Relaxed point defects in Si3N4 (P63/m)

Each is one defect in a periodic cell, named by the atoms that it adds and removes. Nearby atoms may have rearranged, and its site needn't be the most stable one. Unless it was free, the lattice is the bulk crystal's, which may come from another functional.

One interstitial He atom (HeN16Si12), relaxed in r2SCAN with the lattice free:
29
Lattice="0 0 5.8009 3.809 6.5974 0 -7.618 0 0" pbc="T T T"
N -5.185 0.236 0.724
N -1.351 2.01 0.724
Si 0.238 2.707 0.724
N -4.805 4.443 0.724
N 0.029 4.429 0.724
Si -1.568 5.109 0.724
Si 1.415 5.472 0.724
Si -5.157 1.187 2.175
Si -2.189 1.559 2.175
N -3.78 2.23 2.168
N 1.044 2.197 2.177
Si -3.995 3.944 2.175
N -2.412 4.666 2.177
N 1.454 6.424 2.177
He -7.589 0.031 3.624
N -5.147 0.234 3.624
N -1.369 2.044 3.624
Si 0.236 2.715 3.624
N -4.825 4.411 3.624
N 0.029 4.429 3.624
Si -1.559 5.107 3.624
Si 1.409 5.465 3.624
Si -5.157 1.187 5.073
Si -2.189 1.559 5.073
N -3.78 2.23 5.081
N 1.044 2.197 5.072
Si -3.995 3.944 5.073
N -2.412 4.666 5.072
N 1.454 6.424 5.072
